Relaxed point defects in CaMgSi2O6 (C2/c)

Each is one defect in a periodic cell, named by the atoms that it adds and removes. Nearby atoms may have rearranged, and its site needn't be the most stable one. Unless it was free, the lattice is the bulk crystal's, which may come from another functional.

One interstitial He atom (Ca2HeMg2O12Si4), relaxed in r2SCAN with the lattice free:
21
Lattice="-1.5289 -0.0628 5.0933 7.9281 -4.4381 -10.2429 15.9079 0.3093 -20.5814" pbc="T T T"
Si 19.131 -3.351 -24.423
O 20.652 -3.488 -23.913
O 18.163 -4.147 -23.342
O 17.491 -4.099 -20.846
O 17.109 -1.919 -19.622
Mg 15.581 -0.518 -19.343
Ca 14.872 -2.334 -16.798
O 13.51 -0.504 -16.261
O 12.923 -4.243 -15.363
Si 11.959 -3.496 -14.223
O 12.649 -2.105 -13.863
O 9.779 -1.995 -11.96
Si 10.451 -0.576 -11.67
O 8.889 -3.667 -9.558
He 9.101 -1.472 -9.624
Ca 7.182 -1.725 -8.901
Mg 6.843 -3.596 -6.428
O 5.404 -2.122 -6.15
O 4.248 -0.001 -2.584
O 1.74 -0.681 -1.87
Si 3.285 -0.75 -1.439
